Relaxed structures from a DFT study of gaseous B(tBu)Cl2; name: (tert-butyl)dichloroborane

They can include metastable forms and fragments. An ion may have rearranged or come apart. Learned potentials proposed many of the starting structures.

The neutral form of B(tBu)Cl2 (1 B, 4 C, 2 Cl and 9 H atoms, singlet), relaxed in ωB97X-D3(BJ):
16
pbc="F F F"
B -0.741 0.483 1.369
C 0.619 -1.394 0.229
C 0.019 0.013 0.07
C 1.122 1.001 -0.344
C -1.077 -0.019 -1.024
H -0.151 -2.141 0.47
H 1.377 -1.421 1.028
H 1.109 -1.701 -0.711
H 1.902 1.081 0.43
H 0.72 2.009 -0.521
H 1.604 0.658 -1.275
H -0.633 -0.341 -1.98
H -1.883 -0.726 -0.77
H -1.526 0.976 -1.177
Cl -1.52 -0.66 2.448
Cl -0.94 2.182 1.758

The cation of B(tBu)Cl2 (1 B, 4 C, 2 Cl and 9 H atoms, charge +1, doublet), relaxed in ωB97X-D3(BJ):
16
pbc="F F F"
B -0.857 0.517 1.434
C 0.647 -1.413 0.225
C 0.108 -0.044 -0.092
C 1.155 1.005 -0.36
C -1.141 0.013 -0.957
H -0.138 -2.16 0.392
H 1.343 -1.404 1.077
H 1.241 -1.726 -0.656
H 1.874 1.101 0.468
H 0.732 1.987 -0.604
H 1.733 0.651 -1.235
H -0.78 -0.291 -1.962
H -1.916 -0.708 -0.663
H -1.562 1.023 -1.062
Cl -1.545 -0.733 2.329
Cl -0.894 2.184 1.666

The anion of B(tBu)Cl2 (1 B, 4 C, 2 Cl and 9 H atoms, charge -1, doublet), relaxed in ωB97X-D3(BJ):
16
pbc="F F F"
B -0.511 0.475 1.551
C 0.654 -1.399 0.201
C 0.054 0.013 0.103
C 1.156 0.978 -0.364
C -1.072 0 -0.949
H -0.105 -2.131 0.518
H 1.47 -1.426 0.943
H 1.063 -1.726 -0.777
H 1.984 1.008 0.365
H 0.766 2.004 -0.464
H 1.568 0.666 -1.345
H -0.694 -0.315 -1.943
H -1.875 -0.694 -0.652
H -1.518 1.003 -1.054
Cl -1.789 -0.69 2.272
Cl -1.151 2.235 1.596

The neutral form of B(tBu)Cl (1 B, 4 C, 1 Cl and 9 H atoms, doublet), relaxed in ωB97X-D3(BJ):
15
pbc="F F F"
B -0.72 -0.351 -1.596
C 0.52 1.326 -0.215
C -0.023 -0.12 -0.205
C 1.133 -1.109 0.017
C -1.069 -0.273 0.918
H -0.29 2.061 -0.333
H 1.247 1.482 -1.03
H 1.037 1.533 0.737
H 1.893 -1.018 -0.775
H 0.774 -2.15 0.018
H 1.624 -0.917 0.986
H -0.592 -0.103 1.898
H -1.891 0.451 0.806
H -1.505 -1.286 0.929
Cl -2.138 0.474 -2.156

The cation of B(tBu)Cl (1 B, 4 C, 1 Cl and 9 H atoms, charge +1, singlet), relaxed in ωB97X-D3(BJ):
15
pbc="F F F"
B -0.851 -0.163 -1.407
C 0.538 1.413 -0.112
C -0.083 -0.011 -0.136
C 1.024 -1.104 -0.126
C -1.074 -0.21 1.045
H -0.231 2.199 -0.128
H 1.236 1.574 -0.947
H 1.104 1.509 0.828
H 1.731 -0.985 -0.96
H 0.602 -2.12 -0.152
H 1.585 -0.994 0.815
H -0.499 -0.106 1.978
H -1.869 0.551 1.049
H -1.532 -1.21 1.038
Cl -1.682 -0.342 -2.783

The anion of B(tBu)Cl (1 B, 4 C, 1 Cl and 9 H atoms, charge -1, singlet), relaxed in ωB97X-D3(BJ):
15
pbc="F F F"
B -0.671 -0.528 -1.678
C 0.506 1.31 -0.243
C -0.028 -0.13 -0.22
C 1.142 -1.086 0.061
C -1.073 -0.288 0.894
H -0.315 2.037 -0.352
H 1.196 1.459 -1.094
H 1.063 1.546 0.686
H 1.904 -1.011 -0.733
H 0.796 -2.133 0.068
H 1.624 -0.866 1.036
H -0.616 -0.151 1.895
H -1.89 0.442 0.78
H -1.524 -1.297 0.869
Cl -2.115 0.695 -1.97
